Relaxed structures from a DFT study of Mg on Ga's site at the threading edge (a-type) dislocation in GaN (P63mc)

They can include metastable forms and reference structures, such as a clean host or a free molecule. Learned potentials proposed many of the starting structures, and made any amorphous part.

The defect in the perfect supercell (Ga335MgN336, net moment 1 μB), relaxed in r2SCAN:
672
Lattice="17.5099 -19.2996 0 20.6935 19.2996 0 0 0 10.3674" pbc="T T T"
N 15.916 -14.702 1.946
N 19.104 -14.702 1.946
N 22.29 -14.704 1.946
N 11.14 -11.947 1.949
N 14.322 -11.946 1.949
N 17.51 -11.948 1.946
N 20.697 -11.946 1.949
N 23.88 -11.947 1.948
N 9.55 -9.19 1.949
N 12.733 -9.19 1.949
N 15.918 -9.191 1.949
N 19.102 -9.191 1.949
N 22.287 -9.19 1.949
N 25.47 -9.19 1.949
N 7.959 -6.434 1.949
N 11.143 -6.433 1.949
N 14.326 -6.434 1.949
N 17.51 -6.434 1.949
N 20.694 -6.434 1.949
N 23.877 -6.433 1.949
N 27.06 -6.433 1.949
N 30.244 -6.433 1.949
N 6.369 -3.677 1.948
N 9.552 -3.677 1.949
N 12.736 -3.677 1.949
N 15.919 -3.677 1.949
N 19.102 -3.677 1.949
N 22.285 -3.677 1.949
N 25.468 -3.676 1.949
N 28.651 -3.676 1.949
N 31.834 -3.676 1.948
N 1.596 -0.921 1.946
N 4.779 -0.92 1.945
N 7.962 -0.919 1.948
N 11.145 -0.92 1.949
N 14.328 -0.92 1.949
N 17.51 -0.92 1.949
N 20.693 -0.919 1.949
N 23.875 -0.919 1.949
N 27.058 -0.919 1.949
N 30.241 -0.919 1.948
N 33.424 -0.92 1.945
N 36.608 -0.921 1.946
N 3.19 1.836 1.945
N 6.375 1.839 1.948
N 9.556 1.838 1.949
N 12.737 1.838 1.949
N 15.919 1.838 1.949
N 19.102 1.838 1.949
N 22.284 1.838 1.95
N 25.466 1.838 1.949
N 28.647 1.839 1.949
N 31.828 1.839 1.948
N 35.013 1.836 1.945
N 7.963 4.596 1.948
N 11.146 4.596 1.949
N 14.328 4.596 1.949
N 17.51 4.596 1.949
N 20.693 4.596 1.95
N 23.875 4.596 1.949
N 27.057 4.596 1.949
N 30.24 4.596 1.948
N 33.423 4.596 1.946
N 9.553 7.353 1.949
N 12.736 7.353 1.949
N 15.919 7.353 1.949
N 19.102 7.353 1.949
N 22.284 7.353 1.949
N 25.467 7.353 1.949
N 28.65 7.353 1.949
N 11.143 10.11 1.949
N 14.326 10.109 1.949
N 17.51 10.11 1.949
N 20.693 10.11 1.949
N 23.876 10.11 1.949
N 27.06 10.109 1.949
N 15.917 12.866 1.949
N 19.101 12.867 1.949
N 22.285 12.867 1.949
N 25.469 12.866 1.949
N 17.508 15.621 1.949
N 20.693 15.623 1.947
N 23.879 15.621 1.949
N 17.51 -17.462 2.018
Ga 14.327 -15.626 2.578
Ga 17.51 -15.639 2.587
Ga 20.692 -15.627 2.578
Ga 12.733 -12.869 2.586
Ga 15.917 -12.87 2.583
Ga 19.102 -12.87 2.583
Ga 22.286 -12.869 2.586
Ga 11.142 -10.11 2.588
Ga 14.325 -10.11 2.587
Ga 17.51 -10.113 2.586
Ga 20.694 -10.111 2.587
Ga 23.878 -10.111 2.587
Ga 27.061 -10.11 2.588
Ga 9.551 -7.352 2.588
Ga 12.734 -7.353 2.588
Ga 15.918 -7.354 2.587
Ga 19.102 -7.354 2.588
Ga 22.286 -7.353 2.588
Ga 25.469 -7.353 2.588
Ga 28.652 -7.352 2.588
Ga 4.776 -4.594 2.587
Ga 7.96 -4.595 2.587
Ga 11.143 -4.595 2.588
Ga 14.327 -4.596 2.588
Ga 17.51 -4.597 2.588
Ga 20.693 -4.596 2.588
Ga 23.877 -4.596 2.588
Ga 27.06 -4.595 2.588
Ga 30.243 -4.594 2.587
Ga 3.183 -1.834 2.583
Ga 6.368 -1.836 2.586
Ga 9.552 -1.838 2.587
Ga 12.736 -1.839 2.588
Ga 15.919 -1.839 2.588
Ga 19.102 -1.839 2.588
Ga 22.285 -1.839 2.588
Ga 25.468 -1.838 2.588
Ga 28.651 -1.838 2.587
Ga 31.835 -1.836 2.586
Ga 35.02 -1.834 2.583
Ga 1.579 0.93 2.587
Ga 4.776 0.921 2.583
Ga 7.962 0.919 2.587
Ga 11.145 0.919 2.588
Ga 14.328 0.919 2.588
Ga 17.51 0.919 2.588
Ga 20.693 0.919 2.588
Ga 23.875 0.919 2.588
Ga 27.058 0.919 2.588
Ga 30.241 0.92 2.587
Ga 33.427 0.921 2.583
Ga 36.624 0.93 2.587
Ga 6.369 3.675 2.586
Ga 9.553 3.676 2.587
Ga 12.736 3.676 2.588
Ga 15.919 3.676 2.588
Ga 19.102 3.676 2.588
Ga 22.284 3.676 2.588
Ga 25.467 3.676 2.588
Ga 28.65 3.676 2.587
Ga 31.834 3.676 2.586
Ga 7.961 6.432 2.587
Ga 11.144 6.433 2.588
Ga 14.327 6.434 2.588
Ga 17.51 6.434 2.588
Ga 20.693 6.434 2.588
Ga 23.876 6.434 2.588
Ga 27.059 6.434 2.588
Ga 30.242 6.433 2.587
Ga 12.735 9.19 2.588
Ga 15.918 9.191 2.588
Ga 19.101 9.192 2.588
Ga 22.285 9.192 2.588
Ga 25.468 9.191 2.588
Ga 28.652 9.19 2.588
Ga 14.326 11.948 2.588
Ga 17.51 11.949 2.588
Ga 20.693 11.95 2.588
Ga 23.877 11.949 2.588
Ga 27.061 11.948 2.588
Ga 15.917 14.706 2.588
Ga 19.102 14.708 2.587
Ga 22.285 14.708 2.587
Ga 20.693 17.47 2.579
N 14.322 -15.623 4.532
N 17.51 -15.614 4.55
N 20.697 -15.623 4.532
N 12.732 -12.866 4.54
N 15.916 -12.863 4.537
N 19.103 -12.863 4.537
N 22.288 -12.867 4.539
N 11.141 -10.11 4.541
N 14.325 -10.109 4.54
N 17.51 -10.11 4.54
N 20.695 -10.109 4.54
N 23.878 -10.11 4.541
N 27.062 -10.109 4.541
N 9.551 -7.353 4.541
N 12.734 -7.353 4.541
N 15.918 -7.354 4.541
N 19.102 -7.354 4.541
N 22.286 -7.353 4.541
N 25.469 -7.353 4.541
N 28.652 -7.352 4.541
N 4.777 -4.596 4.54
N 7.96 -4.596 4.541
N 11.144 -4.596 4.541
N 14.327 -4.596 4.541
N 17.51 -4.597 4.541
N 20.693 -4.596 4.541
N 23.876 -4.596 4.541
N 27.06 -4.596 4.541
N 30.243 -4.595 4.541
N 3.188 -1.84 4.537
N 6.37 -1.839 4.54
N 9.553 -1.839 4.54
N 12.736 -1.839 4.541
N 15.919 -1.839 4.541
N 19.102 -1.839 4.541
N 22.284 -1.839 4.541
N 25.467 -1.839 4.541
N 28.65 -1.838 4.541
N 31.833 -1.838 4.54
N 35.015 -1.84 4.537
N 1.601 0.915 4.55
N 4.783 0.918 4.536
N 7.964 0.918 4.54
N 11.146 0.918 4.541
N 14.328 0.918 4.541
N 17.511 0.918 4.541
N 20.693 0.918 4.541
N 23.875 0.919 4.541
N 27.057 0.919 4.541
N 30.239 0.919 4.54
N 33.42 0.918 4.536
N 36.602 0.915 4.55
N 6.371 3.676 4.539
N 9.554 3.676 4.54
N 12.737 3.676 4.541
N 15.919 3.676 4.541
N 19.101 3.676 4.541
N 22.284 3.676 4.541
N 25.466 3.676 4.541
N 28.649 3.676 4.541
N 31.832 3.677 4.539
N 7.961 6.433 4.54
N 11.144 6.433 4.541
N 14.327 6.433 4.541
N 17.51 6.434 4.541
N 20.693 6.434 4.541
N 23.876 6.434 4.541
N 27.058 6.434 4.541
N 30.242 6.433 4.541
N 12.735 9.19 4.541
N 15.918 9.191 4.541
N 19.101 9.191 4.541
N 22.285 9.191 4.541
N 25.468 9.191 4.541
N 28.651 9.19 4.541
N 14.326 11.947 4.541
N 17.51 11.948 4.541
N 20.693 11.948 4.541
N 23.877 11.948 4.541
N 27.061 11.947 4.541
N 15.916 14.704 4.54
N 19.101 14.705 4.54
N 22.285 14.705 4.54
N 20.693 17.461 4.533
Ga 17.51 -17.464 5.177
Ga 15.915 -14.706 5.176
Ga 19.104 -14.707 5.175
Ga 22.285 -14.708 5.177
Ga 17.51 -11.952 5.178
Ga 11.141 -11.949 5.179
Ga 14.325 -11.95 5.178
Ga 20.695 -11.95 5.178
Ga 23.878 -11.949 5.179
Ga 9.55 -9.191 5.179
Ga 12.733 -9.191 5.179
Ga 15.918 -9.193 5.179
Ga 19.102 -9.193 5.179
Ga 22.286 -9.192 5.179
Ga 25.47 -9.191 5.179
Ga 7.959 -6.433 5.179
Ga 11.142 -6.434 5.179
Ga 14.326 -6.435 5.18
Ga 17.51 -6.435 5.179
Ga 20.694 -6.435 5.18
Ga 23.877 -6.434 5.18
Ga 27.061 -6.433 5.18
Ga 30.244 -6.433 5.179
Ga 6.368 -3.675 5.179
Ga 9.551 -3.676 5.179
Ga 12.735 -3.677 5.179
Ga 15.918 -3.678 5.18
Ga 19.102 -3.678 5.18
Ga 22.285 -3.677 5.18
Ga 25.468 -3.676 5.18
Ga 28.652 -3.676 5.179
Ga 31.835 -3.675 5.179
Ga 1.593 -0.92 5.176
Ga 4.776 -0.918 5.178
Ga 7.96 -0.919 5.178
Ga 11.144 -0.919 5.179
Ga 14.327 -0.92 5.18
Ga 17.51 -0.92 5.18
Ga 20.693 -0.92 5.18
Ga 23.876 -0.919 5.18
Ga 27.059 -0.919 5.179
Ga 30.243 -0.919 5.179
Ga 33.427 -0.917 5.178
Ga 36.61 -0.919 5.176
Ga 3.187 1.837 5.176
Ga 6.37 1.837 5.177
Ga 9.553 1.838 5.179
Ga 12.736 1.838 5.179
Ga 15.919 1.838 5.18
Ga 19.102 1.838 5.18
Ga 22.284 1.838 5.18
Ga 25.467 1.838 5.18
Ga 28.65 1.838 5.179
Ga 31.833 1.837 5.178
Ga 35.016 1.837 5.176
Ga 7.96 4.594 5.178
Ga 11.144 4.595 5.179
Ga 14.327 4.595 5.18
Ga 17.51 4.595 5.18
Ga 20.693 4.596 5.18
Ga 23.876 4.596 5.18
Ga 27.059 4.595 5.18
Ga 30.243 4.594 5.179
Ga 33.428 4.592 5.177
Ga 9.552 7.352 5.179
Ga 12.735 7.352 5.179
Ga 15.918 7.353 5.18
Ga 19.101 7.353 5.18
Ga 22.284 7.353 5.18
Ga 25.468 7.353 5.18
Ga 28.651 7.352 5.179
Ga 11.143 10.109 5.179
Ga 14.326 10.11 5.18
Ga 17.51 10.111 5.18
Ga 20.693 10.111 5.18
Ga 23.876 10.111 5.18
Ga 27.06 10.109 5.18
Ga 15.918 12.867 5.179
Ga 19.102 12.869 5.179
Ga 22.285 12.869 5.179
Ga 25.469 12.867 5.179
Ga 17.509 15.625 5.178
Ga 20.693 15.628 5.177
Ga 23.878 15.625 5.178
N 17.51 -17.462 7.136
N 15.908 -14.7 7.122
N 19.112 -14.7 7.122
N 22.291 -14.703 7.13
N 11.14 -11.947 7.132
N 14.323 -11.946 7.13
N 17.51 -11.949 7.131
N 20.697 -11.946 7.13
N 23.88 -11.947 7.132
N 9.55 -9.19 7.133
N 12.733 -9.19 7.132
N 15.918 -9.191 7.132
N 19.102 -9.191 7.132
N 22.287 -9.19 7.132
N 25.47 -9.19 7.133
N 7.959 -6.433 7.133
N 11.143 -6.433 7.133
N 14.327 -6.434 7.133
N 17.51 -6.434 7.133
N 20.694 -6.434 7.133
N 23.877 -6.433 7.133
N 27.06 -6.433 7.133
N 30.244 -6.433 7.133
N 6.369 -3.676 7.132
N 9.552 -3.677 7.132
N 12.736 -3.677 7.133
N 15.919 -3.677 7.133
N 19.102 -3.677 7.133
N 22.285 -3.677 7.133
N 25.468 -3.676 7.133
N 28.651 -3.676 7.133
N 31.834 -3.676 7.132
N 1.593 -0.929 7.122
N 4.778 -0.919 7.131
N 7.962 -0.919 7.132
N 11.145 -0.92 7.133
N 14.328 -0.92 7.133
N 17.51 -0.92 7.133
N 20.693 -0.919 7.133
N 23.875 -0.919 7.133
N 27.058 -0.919 7.133
N 30.241 -0.919 7.132
N 33.426 -0.919 7.131
N 36.61 -0.929 7.122
N 3.196 1.843 7.122
N 6.374 1.838 7.13
N 9.556 1.838 7.132
N 12.737 1.838 7.133
N 15.919 1.838 7.133
N 19.101 1.838 7.133
N 22.284 1.838 7.133
N 25.466 1.838 7.133
N 28.647 1.839 7.132
N 31.829 1.839 7.13
N 35.007 1.843 7.122
N 7.963 4.596 7.132
N 11.146 4.596 7.132
N 14.328 4.596 7.133
N 17.51 4.596 7.133
N 20.693 4.596 7.133
N 23.875 4.596 7.133
N 27.057 4.596 7.133
N 30.24 4.596 7.132
N 33.422 4.597 7.13
N 9.553 7.353 7.132
N 12.736 7.353 7.133
N 15.919 7.353 7.133
N 19.102 7.353 7.133
N 22.284 7.353 7.133
N 25.467 7.353 7.133
N 28.65 7.353 7.133
N 11.143 10.11 7.133
N 14.326 10.11 7.133
N 17.51 10.11 7.133
N 20.693 10.11 7.133
N 23.876 10.11 7.133
N 27.06 10.109 7.133
N 15.917 12.866 7.132
N 19.101 12.867 7.132
N 22.285 12.867 7.132
N 25.469 12.866 7.132
N 17.508 15.621 7.13
N 20.693 15.622 7.131
N 23.879 15.621 7.13
Ga 14.325 -15.625 7.77
Ga 17.51 -15.611 7.775
Ga 20.695 -15.625 7.77
Ga 12.733 -12.868 7.77
Ga 15.915 -12.869 7.772
Ga 19.104 -12.869 7.772
Ga 22.287 -12.868 7.77
Ga 11.141 -10.11 7.771
Ga 14.325 -10.11 7.771
Ga 17.51 -10.113 7.771
Ga 20.695 -10.111 7.771
Ga 23.878 -10.11 7.771
Ga 27.061 -10.11 7.771
Ga 9.551 -7.352 7.771
Ga 12.734 -7.353 7.771
Ga 15.918 -7.354 7.771
Ga 19.102 -7.354 7.771
Ga 22.286 -7.353 7.771
Ga 25.469 -7.353 7.771
Ga 28.652 -7.352 7.771
Ga 4.776 -4.594 7.771
Ga 7.959 -4.594 7.771
Ga 11.143 -4.595 7.771
Ga 14.327 -4.596 7.771
Ga 17.51 -4.597 7.771
Ga 20.693 -4.596 7.771
Ga 23.877 -4.596 7.771
Ga 27.06 -4.595 7.771
Ga 30.244 -4.594 7.771
Ga 3.183 -1.836 7.773
Ga 6.368 -1.836 7.77
Ga 9.552 -1.838 7.771
Ga 12.736 -1.839 7.771
Ga 15.919 -1.839 7.771
Ga 19.102 -1.839 7.772
Ga 22.285 -1.839 7.772
Ga 25.468 -1.838 7.771
Ga 28.651 -1.838 7.771
Ga 31.835 -1.836 7.771
Ga 35.02 -1.836 7.773
Ga 1.604 0.916 7.778
Ga 4.778 0.922 7.772
Ga 7.963 0.92 7.77
Ga 11.145 0.919 7.771
Ga 14.328 0.919 7.771
Ga 17.51 0.919 7.772
Ga 20.693 0.919 7.772
Ga 23.875 0.919 7.772
Ga 27.058 0.919 7.771
Ga 30.241 0.92 7.771
Ga 33.425 0.922 7.772
Ga 36.599 0.916 7.778
Ga 6.369 3.675 7.77
Ga 9.553 3.676 7.771
Ga 12.736 3.676 7.771
Ga 15.919 3.676 7.771
Ga 19.102 3.676 7.772
Ga 22.284 3.676 7.772
Ga 25.467 3.676 7.771
Ga 28.65 3.676 7.771
Ga 31.834 3.676 7.77
Ga 7.961 6.433 7.771
Ga 11.144 6.433 7.771
Ga 14.327 6.434 7.771
Ga 17.51 6.434 7.772
Ga 20.693 6.434 7.772
Ga 23.876 6.434 7.772
Ga 27.059 6.434 7.771
Ga 30.242 6.433 7.771
Ga 12.735 9.19 7.771
Ga 15.918 9.191 7.771
Ga 19.101 9.192 7.772
Ga 22.285 9.192 7.772
Ga 25.468 9.191 7.772
Ga 28.652 9.19 7.771
Ga 14.326 11.948 7.771
Ga 17.509 11.949 7.771
Ga 20.693 11.95 7.771
Ga 23.877 11.949 7.771
Ga 27.061 11.948 7.771
Ga 15.917 14.706 7.771
Ga 19.101 14.708 7.771
Ga 22.285 14.708 7.771
Ga 20.693 17.467 7.772
N 14.32 -15.622 9.723
N 20.699 -15.623 9.722
N 17.51 -15.528 9.688
N 12.729 -12.865 9.723
N 22.29 -12.865 9.723
N 15.906 -12.848 9.723
N 19.113 -12.848 9.723
N 11.141 -10.109 9.725
N 14.322 -10.104 9.724
N 17.51 -10.107 9.723
N 20.697 -10.104 9.724
N 23.879 -10.109 9.724
N 27.062 -10.109 9.724
N 9.551 -7.353 9.725
N 12.734 -7.351 9.724
N 15.918 -7.353 9.725
N 19.102 -7.353 9.725
N 22.286 -7.351 9.725
N 25.469 -7.352 9.725
N 28.652 -7.352 9.725
N 4.78 -4.601 9.724
N 7.961 -4.596 9.724
N 11.144 -4.596 9.725
N 14.327 -4.596 9.725
N 17.51 -4.597 9.725
N 20.693 -4.596 9.725
N 23.876 -4.595 9.725
N 27.059 -4.596 9.725
N 30.242 -4.596 9.724
N 3.197 -1.857 9.723
N 35.006 -1.857 9.723
N 6.374 -1.841 9.723
N 9.555 -1.839 9.724
N 12.737 -1.839 9.725
N 15.919 -1.839 9.725
N 19.102 -1.839 9.725
N 22.284 -1.839 9.725
N 25.466 -1.839 9.725
N 28.648 -1.839 9.724
N 31.829 -1.84 9.723
N 1.674 0.875 9.69
N 4.804 0.918 9.722
N 7.971 0.918 9.723
N 11.149 0.918 9.724
N 14.329 0.918 9.725
N 17.511 0.918 9.725
N 20.692 0.918 9.725
N 23.874 0.918 9.725
N 27.054 0.919 9.724
N 30.232 0.919 9.723
N 33.399 0.919 9.723
N 36.529 0.875 9.69
N 6.374 3.678 9.723
N 9.555 3.676 9.724
N 12.737 3.676 9.725
N 15.919 3.676 9.725
N 19.102 3.676 9.725
N 22.284 3.676 9.725
N 25.466 3.676 9.725
N 28.648 3.677 9.724
N 31.829 3.678 9.723
N 7.963 6.434 9.724
N 11.145 6.433 9.724
N 14.328 6.433 9.725
N 17.51 6.433 9.725
N 20.693 6.433 9.725
N 23.875 6.434 9.725
N 27.058 6.434 9.725
N 30.24 6.434 9.724
N 12.735 9.19 9.725
N 15.918 9.19 9.725
N 19.101 9.19 9.725
N 22.284 9.19 9.725
N 25.468 9.19 9.725
N 28.651 9.19 9.725
N 14.325 11.946 9.725
N 17.509 11.947 9.725
N 20.693 11.947 9.724
N 23.877 11.947 9.725
N 27.062 11.945 9.725
N 15.913 14.699 9.724
N 19.101 14.702 9.724
N 22.285 14.702 9.724
N 20.693 17.46 9.723
Mg 17.51 -17.467 10.342
Ga 15.925 -14.703 10.355
Ga 19.095 -14.703 10.355
Ga 22.286 -14.709 10.36
Ga 17.51 -11.951 10.359
Ga 11.139 -11.949 10.363
Ga 14.319 -11.944 10.363
Ga 20.701 -11.945 10.363
Ga 23.88 -11.949 10.363
Ga 9.549 -9.191 10.363
Ga 12.731 -9.189 10.363
Ga 15.917 -9.192 10.363
Ga 19.103 -9.193 10.363
Ga 22.288 -9.19 10.363
Ga 25.47 -9.191 10.363
Ga 7.959 -6.433 10.363
Ga 11.142 -6.433 10.363
Ga 14.326 -6.435 10.363
Ga 17.51 -6.435 10.363
Ga 20.694 -6.435 10.363
Ga 23.878 -6.433 10.363
Ga 27.061 -6.433 10.363
Ga 30.244 -6.433 10.363
Ga 6.368 -3.676 10.362
Ga 9.552 -3.676 10.363
Ga 12.735 -3.677 10.363
Ga 15.919 -3.677 10.363
Ga 19.102 -3.677 10.363
Ga 22.285 -3.677 10.363
Ga 25.468 -3.676 10.363
Ga 28.651 -3.676 10.363
Ga 31.835 -3.676 10.362
Ga 1.603 -0.912 10.353
Ga 4.778 -0.919 10.358
Ga 7.962 -0.919 10.362
Ga 11.145 -0.919 10.363
Ga 14.328 -0.92 10.363
Ga 17.51 -0.92 10.363
Ga 20.693 -0.92 10.364
Ga 23.876 -0.919 10.363
Ga 27.058 -0.919 10.363
Ga 30.241 -0.918 10.362
Ga 33.425 -0.918 10.358
Ga 36.6 -0.912 10.354
Ga 3.188 1.822 10.352
Ga 6.379 1.838 10.362
Ga 9.557 1.838 10.363
Ga 12.738 1.838 10.363
Ga 15.919 1.838 10.363
Ga 19.102 1.838 10.364
Ga 22.284 1.838 10.364
Ga 25.465 1.838 10.363
Ga 28.646 1.838 10.363
Ga 31.824 1.839 10.363
Ga 35.016 1.822 10.352
Ga 7.962 4.595 10.362
Ga 11.145 4.595 10.363
Ga 14.328 4.595 10.363
Ga 17.51 4.595 10.363
Ga 20.693 4.595 10.364
Ga 23.875 4.595 10.364
Ga 27.058 4.595 10.363
Ga 30.241 4.595 10.363
Ga 33.427 4.592 10.36
Ga 9.553 7.352 10.363
Ga 12.736 7.352 10.363
Ga 15.919 7.353 10.363
Ga 19.101 7.353 10.364
Ga 22.284 7.353 10.364
Ga 25.467 7.353 10.363
Ga 28.65 7.352 10.363
Ga 11.143 10.109 10.363
Ga 14.326 10.109 10.363
Ga 17.51 10.11 10.363
Ga 20.693 10.11 10.363
Ga 23.876 10.11 10.363
Ga 27.06 10.109 10.363
Ga 15.916 12.864 10.363
Ga 19.102 12.867 10.363
Ga 22.284 12.867 10.363
Ga 25.47 12.864 10.363
Ga 17.506 15.618 10.363
Ga 20.693 15.629 10.361
Ga 23.88 15.617 10.363
